Relaxed crystal structures

Mg(IO3)2 (P21), relaxed in r2SCAN+U:
{"group": "P2_1", "cell": {"a": 5.507, "b": 5.159, "c": 9.458, "beta": 90.33}, "sites": [["Mg", "2a", 0.2325, 0, 0.2456], ["I", "2a", 0.2696, 0.0922, 0.8994], ["I", "2a", 0.2622, 0.5733, 0.5669], ["O", "2a", -0.0127, 0.7332, 0.627], ["O", "2a", 0.0889, 0.2875, 0.7787], ["O", "2a", 0.1568, 0.2143, 0.0662], ["O", "2a", 0.3321, 0.7843, 0.4196], ["O", "2a", 0.4494, 0.7762, 0.1074], ["O", "2a", 0.4712, 0.7215, 0.6926]]}
